Relaxed structures from a DFT study of these cases:
- the reaction Al* + pyridine(g) → Al(py)* (py = pyridine) at the added Al atom (originally bonded to 5 F) on α-AlF3(01-12) with one added AlF3 unit
- the reaction Al(py)* + 3 F* → AlF3(py)(g) (py = pyridine) at the added Al atom (originally bonded to 5 F) on α-AlF3(01-12) with one added AlF3 unit
- the reaction Al* + 3 F* → AlF3(g) at the added Al atom (originally bonded to 5 F) on α-AlF3(01-12) with one added AlF3 unit
- the added Al atom (originally bonded to 5 F) carrying 1 py (py = pyridine) on α-AlF3(01-12) with one added AlF3 unit
- the reaction Al* + 3 F* + pyridine(g) → AlF3(py)(g) (py = pyridine) at the added Al atom (originally bonded to 5 F) on α-AlF3(01-12) with one added AlF3 unit
- the etch reaction AlF3(s) + pyridine(g) → AlF3(py)(g) (py = pyridine) of bulk AlF3 (R-3c)

They can include metastable forms and reference structures, such as a clean host or a free molecule. Learned potentials proposed many of the starting structures, and made any amorphous part.

A slab (Al49C5F147H5N), relaxed in r2SCAN+rVV10 with the first 56 atoms held:
207
Lattice="13.872 0 0 0.5614 13.8607 0 0 0 32.5" pbc="T T F"
F 6.68 0.451 6
F 13.616 0.451 6.001
F 3.353 3.916 6
F 10.285 3.914 6.001
F 6.958 7.379 6.001
F 13.898 7.383 6
F 3.633 10.847 6
F 10.57 10.849 6.001
F 1.965 0.369 7.363
F 8.901 0.369 7.363
F 3.991 1.794 7.396
F 10.927 1.794 7.397
F 5.574 3.834 7.363
F 12.509 3.834 7.362
F 0.663 5.26 7.395
F 7.6 5.259 7.396
F 2.246 7.3 7.363
F 9.181 7.299 7.362
F 4.272 8.725 7.396
F 11.207 8.725 7.395
F 5.854 10.765 7.363
F 12.791 10.765 7.363
F 0.944 12.19 7.396
F 7.88 12.19 7.396
Al 0.153 0.141 7.579
Al 7.089 0.141 7.579
Al 3.762 3.606 7.579
Al 10.697 3.606 7.58
Al 0.434 7.072 7.579
Al 7.37 7.071 7.579
Al 4.042 10.536 7.579
Al 10.978 10.537 7.579
Al 3.605 0.18 7.966
Al 10.541 0.18 7.967
Al 0.277 3.646 7.966
Al 7.214 3.645 7.967
Al 3.886 7.111 7.966
Al 10.822 7.111 7.965
Al 0.559 10.576 7.966
Al 7.494 10.576 7.966
F 6.93 1.913 8.076
F 13.866 1.913 8.076
F 2.002 3.298 8.083
F 8.938 3.297 8.086
F 3.603 5.378 8.076
F 10.539 5.378 8.075
F 5.611 6.763 8.085
F 12.546 6.763 8.082
F 7.211 8.843 8.075
F 14.147 8.843 8.077
F 2.283 10.227 8.084
F 9.219 10.228 8.083
F 3.883 12.308 8.076
F 10.819 12.308 8.077
F 5.891 13.693 8.084
F 12.827 13.693 8.084
F 11.077 3.339 9.419
F 0.812 6.809 9.423
F 7.75 6.805 9.423
F 4.42 10.262 9.421
F 11.358 10.271 9.425
F 1.088 13.735 9.426
F 8.032 13.728 9.42
F 4.123 3.356 9.453
F 3.286 0.604 9.609
F 10.235 0.602 9.618
F 6.904 4.07 9.615
F 13.848 4.075 9.613
F 3.575 7.521 9.62
F 10.508 7.537 9.614
F 7.183 10.999 9.616
F 14.118 11.001 9.616
F 5.459 0.584 10.877
F 12.398 0.602 10.896
F 0.665 2.015 10.879
F 7.616 2.007 10.869
F 2.135 4.064 10.928
F 9.068 4.064 10.861
F 4.277 5.476 10.931
F 11.21 5.486 10.881
F 5.738 7.525 10.877
F 12.671 7.536 10.875
F 7.885 8.946 10.883
F 0.949 8.952 10.881
F 2.411 10.995 10.885
F 9.349 10.994 10.88
F 4.556 12.4 10.856
F 11.498 12.412 10.888
Al 0.277 0.278 11.145
Al 7.215 0.275 11.134
Al 10.813 3.744 11.134
Al 0.552 7.212 11.139
Al 7.488 7.202 11.139
Al 4.163 10.667 11.137
Al 11.1 10.673 11.141
Al 3.887 3.734 11.21
Al 3.742 0.267 11.327
Al 0.413 3.75 11.345
Al 7.358 3.738 11.35
Al 7.635 10.674 11.35
Al 10.683 0.282 11.355
Al 4.024 7.206 11.36
Al 10.96 7.213 11.35
Al 0.697 10.679 11.353
F 3.494 2.015 11.616
F 10.427 2.044 11.615
F 5.619 3.394 11.607
F 12.526 3.424 11.594
F 7.109 5.503 11.617
F 14.029 5.517 11.608
F 2.266 6.896 11.62
F 9.207 6.89 11.614
F 3.775 8.976 11.611
F 10.71 8.976 11.617
F 5.881 10.352 11.613
F 12.816 10.352 11.616
F 7.388 12.437 11.616
F 14.316 12.44 11.617
F 2.553 13.803 11.604
F 9.493 13.81 11.613
F 6.909 0.741 12.869
F 13.878 0.733 12.895
F 10.497 4.21 12.869
F 7.181 7.674 12.874
F 14.111 7.695 12.871
F 3.86 11.136 12.881
F 10.795 11.136 12.882
F 3.634 4.151 12.954
F 4.667 13.771 13.041
F 11.081 0.011 13.074
F 0.76 3.466 13.053
F 7.788 3.455 13.057
F 11.35 6.946 13.073
F 4.421 6.979 13.079
F 1.082 10.414 13.078
F 8.031 10.408 13.071
F 4.241 2.049 14.238
F 5.773 4.084 14.338
F 9.07 0.647 14.401
F 11.203 2.148 14.415
F 12.642 4.117 14.391
F 0.924 5.625 14.366
F 7.89 5.612 14.399
F 2.396 7.583 14.441
F 9.337 7.575 14.425
F 11.481 9.078 14.428
F 6.014 11.047 14.399
F 12.943 11.034 14.45
F 1.214 12.548 14.428
F 8.183 12.541 14.425
Al 7.335 0.42 14.513
Al 10.907 3.885 14.516
Al 7.593 7.343 14.519
Al 0.655 7.354 14.514
F 4.555 9.082 14.46
Al 4.275 10.816 14.528
Al 11.198 10.816 14.531
Al 0.371 0.429 14.561
F 2.128 0.618 14.558
Al 4.038 3.809 14.686
Al 3.924 0.382 14.824
Al 10.824 0.405 14.913
Al 0.538 3.876 14.878
Al 7.481 3.866 14.897
Al 4.164 7.308 14.92
Al 11.099 7.327 14.914
Al 0.839 10.8 14.921
Al 7.775 10.794 14.907
F 2.293 3.543 15.013
F 5.7 0.065 15.053
F 12.614 0.086 15.114
F 0.199 2.081 15.114
F 7.188 2.053 15.139
F 9.287 3.557 15.103
F 3.853 5.543 15.096
F 10.783 5.531 15.129
F 5.975 7.022 15.112
F 12.901 7.033 15.102
F 0.529 9 15.135
F 7.464 8.995 15.121
F 2.645 10.509 15.099
F 9.573 10.489 15.111
F 11.067 12.464 15.129
F 4.161 12.47 15.168
F 4.369 3.304 16.362
F 0.218 4.357 16.447
F 10.525 0.821 16.494
F 3.801 0.867 16.479
F 7.204 4.304 16.483
F 3.885 7.724 16.515
F 10.81 7.73 16.504
F 0.58 11.202 16.515
F 7.457 11.197 16.489
F 1.901 2.062 17.535
Al 3.541 2.36 17.677
H 1.259 4.084 18.474
N 3.314 4.134 18.558
F 4.644 1.748 18.749
H 5.368 4.344 18.674
C 2.109 4.696 18.738
C 4.422 4.845 18.844
C 1.973 5.997 19.192
C 4.357 6.145 19.3
H 0.982 6.416 19.309
C 3.112 6.737 19.467
H 5.271 6.688 19.498
H 3.033 7.765 19.797

A slab (Al49C5F147H5N), relaxed in r2SCAN+rVV10 with the first 56 atoms held:
207
Lattice="13.872 0 0 0.5614 13.8607 0 0 0 32.5" pbc="T T F"
F 6.68 0.451 6
F 13.616 0.451 6.001
F 3.353 3.916 6
F 10.285 3.914 6.001
F 6.958 7.379 6.001
F 13.898 7.383 6
F 3.633 10.847 6
F 10.57 10.849 6.001
F 1.965 0.369 7.363
F 8.901 0.369 7.363
F 3.991 1.794 7.396
F 10.927 1.794 7.397
F 5.574 3.834 7.363
F 12.509 3.834 7.362
F 0.663 5.26 7.395
F 7.6 5.259 7.396
F 2.246 7.3 7.363
F 9.181 7.299 7.362
F 4.272 8.725 7.396
F 11.207 8.725 7.395
F 5.854 10.765 7.363
F 12.791 10.765 7.363
F 0.944 12.19 7.396
F 7.88 12.19 7.396
Al 0.153 0.141 7.579
Al 7.089 0.141 7.579
Al 3.762 3.606 7.579
Al 10.697 3.606 7.58
Al 0.434 7.072 7.579
Al 7.37 7.071 7.579
Al 4.042 10.536 7.579
Al 10.978 10.537 7.579
Al 3.605 0.18 7.966
Al 10.541 0.18 7.967
Al 0.277 3.646 7.966
Al 7.214 3.645 7.967
Al 3.886 7.111 7.966
Al 10.822 7.111 7.965
Al 0.559 10.576 7.966
Al 7.494 10.576 7.966
F 6.93 1.913 8.076
F 13.866 1.913 8.076
F 2.002 3.298 8.083
F 8.938 3.297 8.086
F 3.603 5.378 8.076
F 10.539 5.378 8.075
F 5.611 6.763 8.085
F 12.546 6.763 8.082
F 7.211 8.843 8.075
F 14.147 8.843 8.077
F 2.283 10.227 8.084
F 9.219 10.228 8.083
F 3.883 12.308 8.076
F 10.819 12.308 8.077
F 5.891 13.693 8.084
F 12.827 13.693 8.084
F 11.077 3.341 9.419
F 0.81 6.806 9.419
F 7.751 6.811 9.423
F 4.427 10.251 9.409
F 11.355 10.272 9.424
F 8.042 13.725 9.416
F 4.115 3.362 9.473
F 1.077 13.746 9.452
F 3.272 0.621 9.596
F 10.243 0.603 9.621
F 6.911 4.071 9.615
F 13.861 4.062 9.619
F 3.571 7.52 9.618
F 10.504 7.542 9.613
F 7.176 11.004 9.614
F 14.106 11.001 9.613
F 5.467 0.59 10.833
F 4.559 12.396 10.816
F 12.402 0.598 10.939
F 0.67 2.007 10.928
F 7.623 2.009 10.873
F 9.071 4.073 10.864
F 4.275 5.476 10.946
F 11.208 5.493 10.879
F 5.736 7.531 10.869
F 12.666 7.541 10.874
F 0.941 8.947 10.867
F 7.879 8.956 10.885
F 2.406 10.986 10.861
F 9.341 10.999 10.881
F 11.492 12.414 10.889
F 2.139 4.061 10.959
Al 7.215 0.282 11.126
Al 10.815 3.748 11.135
Al 0.547 7.207 11.133
Al 7.483 7.207 11.137
Al 4.158 10.666 11.112
Al 11.096 10.677 11.137
Al 0.284 0.272 11.203
Al 3.75 0.268 11.286
Al 3.891 3.734 11.257
Al 10.956 7.217 11.349
Al 0.693 10.67 11.339
Al 7.627 10.683 11.345
Al 10.682 0.287 11.36
Al 0.416 3.747 11.358
Al 7.361 3.744 11.353
Al 4.021 7.203 11.353
F 3.507 2 11.63
F 10.422 2.048 11.616
F 5.629 3.388 11.607
F 12.525 3.426 11.591
F 7.107 5.512 11.616
F 14.022 5.52 11.602
F 2.261 6.902 11.619
F 9.202 6.9 11.616
F 3.773 8.979 11.6
F 10.704 8.982 11.615
F 5.873 10.363 11.618
F 12.81 10.351 11.62
F 7.381 12.445 11.614
F 14.323 12.419 11.627
F 2.578 13.781 11.605
F 9.485 13.815 11.616
F 6.88 0.736 12.876
F 10.516 4.219 12.87
F 7.177 7.702 12.87
F 14.104 7.693 12.868
F 10.776 11.142 12.877
F 3.839 11.15 12.851
F 0.03 0.672 12.961
F 3.667 4.126 12.999
F 4.775 13.75 12.976
F 11.046 0.006 13.08
F 0.744 3.5 13.065
F 7.796 3.451 13.051
F 4.426 6.987 13.065
F 11.339 6.958 13.075
F 1.093 10.368 13.063
F 8.008 10.436 13.081
F 2.186 0.646 14.343
F 4.305 2.047 14.272
F 5.799 4.148 14.326
F 7.914 5.637 14.346
F 9.051 0.647 14.421
F 11.208 2.151 14.427
F 12.645 4.14 14.439
F 0.933 5.636 14.411
F 2.391 7.623 14.423
F 9.332 7.613 14.444
F 4.561 9.087 14.391
F 11.471 9.093 14.427
F 12.936 11.038 14.428
F 5.993 11.065 14.442
F 1.241 12.493 14.369
Al 7.314 0.457 14.522
Al 10.914 3.894 14.52
Al 0.654 7.356 14.508
Al 7.591 7.351 14.509
Al 4.255 10.802 14.482
Al 11.187 10.824 14.52
F 8.133 12.565 14.472
Al 0.415 0.383 14.684
Al 3.928 0.4 14.682
Al 4.073 3.827 14.818
Al 10.827 0.409 14.909
Al 0.562 3.871 14.893
Al 7.479 3.901 14.891
Al 4.161 7.315 14.89
Al 11.094 7.335 14.917
Al 0.83 10.793 14.871
Al 7.765 10.802 14.91
F 2.3 3.512 15.007
F 5.665 0.094 15.127
F 12.593 0.053 15.09
F 0.205 2.088 15.084
F 7.174 2.078 15.15
F 9.293 3.555 15.077
F 10.767 5.548 15.13
F 3.813 5.596 15.083
F 5.976 7.034 15.106
F 12.896 7.046 15.098
F 0.521 9.005 15.138
F 7.447 9.01 15.129
F 2.653 10.5 15.126
F 9.554 10.505 15.115
F 4.119 12.492 15.067
F 11.053 12.456 15.139
F 4.432 3.394 16.395
F 0.956 0.1 16.469
F 3.565 0.685 16.47
F 10.52 0.794 16.502
F 0.271 4.285 16.486
F 7.313 4.384 16.473
F 3.906 7.818 16.475
F 10.829 7.763 16.508
F 0.568 11.192 16.484
F 7.437 11.193 16.513
Al 2.294 0.22 17.541
H 5.328 12.468 17.451
C 4.569 11.794 17.828
H 5.864 10.119 17.909
N 3.326 12.304 18.02
C 4.859 10.475 18.092
C 2.357 11.505 18.513
C 3.85 9.646 18.582
H 1.379 11.948 18.641
H 4.05 8.6 18.768
C 2.59 10.176 18.806
F 2.011 1.136 18.851
H 1.778 9.569 19.18

A slab (Al49C5F147H5N), relaxed in r2SCAN+rVV10 with the first 56 atoms held:
207
Lattice="13.872 0 0 0.5614 13.8607 0 0 0 32.5" pbc="T T F"
F 6.68 0.451 6
F 13.616 0.451 6.001
F 3.353 3.916 6
F 10.285 3.914 6.001
F 6.958 7.379 6.001
F 13.898 7.383 6
F 3.633 10.847 6
F 10.57 10.849 6.001
F 1.965 0.369 7.363
F 8.901 0.369 7.363
F 3.991 1.794 7.396
F 10.927 1.794 7.397
F 5.574 3.834 7.363
F 12.509 3.834 7.362
F 0.663 5.26 7.395
F 7.6 5.259 7.396
F 2.246 7.3 7.363
F 9.181 7.299 7.362
F 4.272 8.725 7.396
F 11.207 8.725 7.395
F 5.854 10.765 7.363
F 12.791 10.765 7.363
F 0.944 12.19 7.396
F 7.88 12.19 7.396
Al 0.153 0.141 7.579
Al 7.089 0.141 7.579
Al 3.762 3.606 7.579
Al 10.697 3.606 7.58
Al 0.434 7.072 7.579
Al 7.37 7.071 7.579
Al 4.042 10.536 7.579
Al 10.978 10.537 7.579
Al 3.605 0.18 7.966
Al 10.541 0.18 7.967
Al 0.277 3.646 7.966
Al 7.214 3.645 7.967
Al 3.886 7.111 7.966
Al 10.822 7.111 7.965
Al 0.559 10.576 7.966
Al 7.494 10.576 7.966
F 6.93 1.913 8.076
F 13.866 1.913 8.076
F 2.002 3.298 8.083
F 8.938 3.297 8.086
F 3.603 5.378 8.076
F 10.539 5.378 8.075
F 5.611 6.763 8.085
F 12.546 6.763 8.082
F 7.211 8.843 8.075
F 14.147 8.843 8.077
F 2.283 10.227 8.084
F 9.219 10.228 8.083
F 3.883 12.308 8.076
F 10.819 12.308 8.077
F 5.891 13.693 8.084
F 12.827 13.693 8.084
F 4.13 3.342 9.447
F 11.061 3.369 9.442
F 0.809 6.84 9.418
F 7.74 6.81 9.426
F 4.416 10.245 9.417
F 11.352 10.277 9.427
F 8.044 13.729 9.419
F 1.093 13.763 9.436
F 3.282 0.626 9.594
F 10.233 0.603 9.614
F 13.87 4.025 9.622
F 6.908 4.063 9.62
F 3.56 7.521 9.616
F 10.501 7.533 9.615
F 7.174 10.997 9.617
F 14.116 10.955 9.624
F 5.473 0.586 10.823
F 4.56 12.381 10.813
F 12.408 0.612 10.895
F 7.627 2.012 10.9
F 2.149 4.054 10.931
F 9.055 4.079 10.874
F 4.271 5.466 10.924
F 11.206 5.502 10.936
F 5.718 7.52 10.87
F 12.656 7.581 10.886
F 7.863 8.951 10.898
F 2.402 10.97 10.892
F 9.334 11.009 10.886
F 11.499 12.42 10.874
F 0.694 2.017 11.028
F 0.941 8.943 10.974
Al 7.222 0.278 11.132
Al 0.528 7.209 11.14
Al 7.469 7.205 11.141
Al 4.154 10.656 11.126
Al 11.09 10.691 11.141
Al 0.285 0.265 11.175
Al 3.896 3.716 11.193
Al 10.804 3.755 11.191
Al 3.759 0.251 11.279
Al 10.691 0.294 11.347
Al 4.003 7.194 11.346
Al 7.366 3.745 11.369
Al 0.415 3.772 11.378
Al 10.941 7.235 11.354
Al 0.683 10.675 11.378
Al 7.624 10.68 11.354
F 13.979 5.534 11.51
F 3.519 1.992 11.629
F 10.41 2.041 11.604
F 5.626 3.388 11.605
F 12.531 3.395 11.584
F 7.092 5.509 11.627
F 2.248 6.879 11.612
F 9.183 6.909 11.617
F 3.77 8.964 11.616
F 10.676 9.004 11.603
F 5.868 10.355 11.622
F 12.799 10.354 11.641
F 7.375 12.442 11.62
F 14.306 12.416 11.573
F 2.585 13.762 11.569
F 9.491 13.806 11.614
F 13.875 0.543 12.921
F 6.876 0.739 12.876
F 3.698 4.12 12.948
F 10.404 4.183 12.909
F 14.08 7.552 12.929
F 7.117 7.671 12.879
F 3.841 11.135 12.875
F 10.781 11.185 12.882
F 4.819 13.721 12.958
F 11.087 0.008 13.06
F 7.739 3.493 13.108
F 0.842 3.809 13.097
F 4.381 6.955 13.071
F 11.32 7.037 13.074
F 8.003 10.411 13.088
F 1.058 10.469 13.127
F 12.582 4.57 13.805
F 2.213 0.593 14.159
F 4.508 2.025 14.244
F 11.218 2.205 14.282
F 9.259 7.672 14.348
F 9.061 0.657 14.359
F 2.312 7.493 14.402
F 11.44 9.161 14.409
F 5.976 11.016 14.423
F 8.142 12.551 14.427
Al 7.331 0.433 14.513
F 5.791 4.121 14.543
F 7.878 5.646 14.5
Al 7.533 7.365 14.525
F 4.471 9.054 14.471
Al 4.239 10.799 14.518
Al 11.174 10.896 14.538
F 12.931 11.085 14.522
Al 0.419 0.482 14.64
F 13.809 2.227 14.595
Al 11.012 3.975 14.595
Al 0.572 7.369 14.6
F 1.246 12.575 14.601
Al 3.95 0.356 14.659
Al 4.075 3.763 14.654
F 2.404 2.996 14.768
Al 10.846 0.501 14.862
Al 13.887 3.956 14.861
Al 4.087 7.258 14.888
Al 10.995 7.425 14.887
Al 7.75 10.802 14.918
Al 7.565 3.87 14.972
F 3.721 5.474 15.028
F 0.76 5.619 14.962
Al 0.821 10.845 14.985
F 5.689 0.065 15.133
F 12.611 0.146 15.134
F 9.351 3.588 15.149
F 10.688 5.663 15.083
F 5.901 7.014 15.102
F 9.547 10.544 15.128
F 4.153 12.489 15.124
F 11.051 12.536 15.139
F 7.216 2.048 15.179
F 12.795 7.154 15.16
F 0.534 9.025 15.161
F 7.402 9.006 15.162
F 2.634 10.527 15.155
F 12.326 3.841 15.903
F 1.067 1.012 16.276
F 3.487 0.978 16.271
F 10.504 0.934 16.438
F 0.95 3.614 16.446
Al 2.3 2.375 16.493
F 3.835 3.419 16.468
F 3.77 7.613 16.492
F 10.665 7.863 16.468
F 7.426 11.229 16.5
F 7.295 4.237 16.58
F 0.569 11.149 16.611
H 1.453 0.363 18.42
N 2.296 2.253 18.434
H 3.148 4.129 18.623
C 1.829 1.153 19.056
C 2.773 3.274 19.171
C 1.827 1.041 20.431
C 2.798 3.226 20.55
H 1.444 0.139 20.887
H 3.192 4.066 21.103
C 2.318 2.092 21.192
H 2.33 2.029 22.273

A slab (Al49C5F147H5N), relaxed in r2SCAN+rVV10 with the first 56 atoms held:
207
Lattice="13.872 0 0 0.5614 13.8607 0 0 0 32.5" pbc="T T F"
F 6.68 0.451 6
F 13.616 0.451 6.001
F 3.353 3.916 6
F 10.285 3.914 6.001
F 6.958 7.379 6.001
F 13.898 7.383 6
F 3.633 10.847 6
F 10.57 10.849 6.001
F 1.965 0.369 7.363
F 8.901 0.369 7.363
F 3.991 1.794 7.396
F 10.927 1.794 7.397
F 5.574 3.834 7.363
F 12.509 3.834 7.362
F 0.663 5.26 7.395
F 7.6 5.259 7.396
F 2.246 7.3 7.363
F 9.181 7.299 7.362
F 4.272 8.725 7.396
F 11.207 8.725 7.395
F 5.854 10.765 7.363
F 12.791 10.765 7.363
F 0.944 12.19 7.396
F 7.88 12.19 7.396
Al 0.153 0.141 7.579
Al 7.089 0.141 7.579
Al 3.762 3.606 7.579
Al 10.697 3.606 7.58
Al 0.434 7.072 7.579
Al 7.37 7.071 7.579
Al 4.042 10.536 7.579
Al 10.978 10.537 7.579
Al 3.605 0.18 7.966
Al 10.541 0.18 7.967
Al 0.277 3.646 7.966
Al 7.214 3.645 7.967
Al 3.886 7.111 7.966
Al 10.822 7.111 7.965
Al 0.559 10.576 7.966
Al 7.494 10.576 7.966
F 6.93 1.913 8.076
F 13.866 1.913 8.076
F 2.002 3.298 8.083
F 8.938 3.297 8.086
F 3.603 5.378 8.076
F 10.539 5.378 8.075
F 5.611 6.763 8.085
F 12.546 6.763 8.082
F 7.211 8.843 8.075
F 14.147 8.843 8.077
F 2.283 10.227 8.084
F 9.219 10.228 8.083
F 3.883 12.308 8.076
F 10.819 12.308 8.077
F 5.891 13.693 8.084
F 12.827 13.693 8.084
F 11.033 3.355 9.428
F 7.741 6.807 9.428
F 0.814 6.855 9.405
F 4.417 10.247 9.417
F 11.348 10.276 9.433
F 8.044 13.732 9.423
F 4.081 3.351 9.464
F 1.083 13.789 9.457
F 3.291 0.621 9.6
F 10.249 0.602 9.624
F 13.901 3.991 9.619
F 6.961 4.064 9.626
F 3.563 7.527 9.614
F 10.498 7.539 9.612
F 14.114 10.936 9.625
F 7.184 10.991 9.62
F 5.477 0.586 10.842
F 4.561 12.38 10.82
F 12.406 0.616 10.934
F 7.659 2.006 10.911
F 4.263 5.463 10.882
F 11.197 5.495 10.897
F 5.72 7.516 10.873
F 12.651 7.599 10.892
F 7.866 8.942 10.907
F 2.4 10.96 10.893
F 9.338 11.001 10.901
F 11.502 12.413 10.895
F 9.074 4.091 10.997
F 0.948 8.933 10.988
Al 7.224 0.274 11.141
F 0.685 2.02 11.139
F 2.122 4.053 11.117
Al 0.529 7.211 11.131
Al 7.465 7.196 11.146
Al 4.154 10.651 11.129
Al 0.282 0.25 11.217
Al 3.907 3.721 11.229
Al 10.812 3.744 11.162
Al 11.093 10.68 11.151
Al 3.759 0.252 11.297
Al 4.005 7.183 11.347
Al 10.939 7.229 11.346
Al 10.69 0.287 11.368
Al 7.358 3.732 11.39
Al 0.368 3.78 11.374
F 13.927 5.545 11.403
Al 0.685 10.661 11.381
Al 7.625 10.673 11.362
F 5.64 3.339 11.544
F 12.505 3.366 11.508
F 3.512 1.997 11.64
F 10.401 2.046 11.634
F 7.078 5.498 11.629
F 2.245 6.857 11.595
F 9.184 6.89 11.612
F 3.768 8.955 11.612
F 10.671 8.989 11.619
F 5.87 10.349 11.621
F 12.8 10.335 11.641
F 7.38 12.436 11.623
F 14.297 12.392 11.554
F 2.584 13.758 11.578
F 9.496 13.796 11.619
F 6.895 0.732 12.887
F 10.699 4.207 12.946
F 14.093 7.469 12.933
F 7.134 7.648 12.889
F 3.84 11.128 12.87
F 10.8 11.158 12.899
F 13.868 0.428 12.968
F 3.884 4.19 12.954
F 4.789 13.725 12.976
F 11.07 0.006 13.088
F 7.679 3.484 13.138
F 0.337 3.997 13.129
F 4.393 6.925 13.062
F 11.313 6.966 13.065
F 1.049 10.443 13.133
F 8.004 10.402 13.094
F 2.185 0.611 14.215
F 4.324 2.03 14.248
F 9.057 0.624 14.401
F 11.223 2.163 14.396
F 2.212 3.457 14.436
F 2.333 7.474 14.351
F 9.268 7.588 14.378
F 4.505 9.039 14.386
F 11.437 9.097 14.394
F 5.984 11.004 14.439
Al 7.317 0.407 14.532
F 7.83 5.601 14.514
Al 7.528 7.333 14.541
Al 4.246 10.773 14.51
F 8.136 12.528 14.451
F 13.913 2.13 14.582
Al 10.925 3.884 14.636
Al 0.607 7.294 14.613
Al 11.178 10.834 14.553
F 12.933 11.02 14.569
Al 0.434 0.411 14.712
Al 3.905 0.351 14.698
Al 3.958 3.758 14.731
F 5.723 4.034 14.693
F 1.26 12.504 14.659
Al 10.838 0.419 14.912
Al 0.542 3.781 14.927
Al 4.094 7.265 14.889
Al 11.015 7.364 14.886
Al 7.749 10.777 14.935
Al 7.478 3.839 15.024
Al 0.836 10.768 15
F 5.664 0.069 15.105
F 9.293 3.526 15.115
F 3.755 5.502 15.114
F 0.857 5.587 15.071
F 10.691 5.575 15.098
F 5.9 7.012 15.12
F 12.806 7.053 15.104
F 2.648 10.453 15.147
F 9.55 10.496 15.131
F 4.128 12.453 15.105
F 12.601 0.089 15.164
F 7.202 2.015 15.21
F 12.612 4.109 15.167
F 0.531 8.951 15.16
F 7.424 8.979 15.159
F 11.048 12.476 15.158
F 3.514 0.837 16.343
F 1.023 0.845 16.378
F 3.595 3.202 16.382
F 3.756 7.757 16.449
F 10.496 0.875 16.481
F 10.721 7.79 16.471
F 7.436 11.192 16.52
F 1.001 3.299 16.555
F 7.368 4.22 16.639
F 0.604 11.036 16.637
Al 2.295 1.953 17.245
H 1.884 12.825 17.427
C 2.546 12.938 18.27
N 2.426 0.317 18.551
F 2.393 2.899 18.612
H 2.499 10.862 18.731
C 2.898 11.828 19.014
C 3.226 0.471 19.623
H 3.535 1.485 19.831
C 3.756 11.987 20.092
C 4.194 13.266 20.406
H 4.074 11.132 20.675
H 4.854 13.446 21.244

A molecule (AlC5F3H5N), relaxed in r2SCAN+rVV10:
15
AlC5F3H5N
Al -1.153 1.892 -1.215
F 0.033 2.365 -2.273
F -2.456 1.153 -1.917
F -1.52 2.907 0.044
N -0.24 0.438 -0.263
C 0.691 -0.298 -0.889
C 1.324 -1.356 -0.264
C 0.984 -1.659 1.047
C 0.025 -0.891 1.694
C -0.567 0.152 1.007
H 0.918 -0.001 -1.905
H 2.07 -1.927 -0.8
H 1.465 -2.481 1.561
H -0.262 -1.091 2.717
H -1.311 0.798 1.456
